Relaxed surfaces of V3GaB5 (P-3m1)

Miller indices refer to the conventional cell with roughly a = 3.0 Å, c = 21.4 Å. A slab's termination, or an adsorbate's site, needn't be the most stable one. Unless it was free, the lattice is the bulk crystal's, which may come from another functional.

A (0001) slab (10 B, 2 Ga and 6 V atoms), relaxed in r2SCAN with the first 10 atoms held:
18
Lattice="2.977 0 0 -1.4885 2.5782 0 0 0 33.6401" pbc="T T F"
V 0 0 12.3
B 1.489 0.859 13.796
B 0 1.719 13.797
V 0 0 15.318
B 1.489 0.859 16.821
B 0 1.719 16.819
V 0 0 18.322
B 1.489 0.859 19.843
B 0 1.719 19.844
V 0 0 21.34
Ga 1.489 0.859 7.322
V 0 0 9.362
B 1.489 0.859 10.761
B 0 1.719 10.755
B 1.489 0.859 22.885
B 0 1.719 22.879
V 0 0 24.278
Ga 0 1.719 26.318
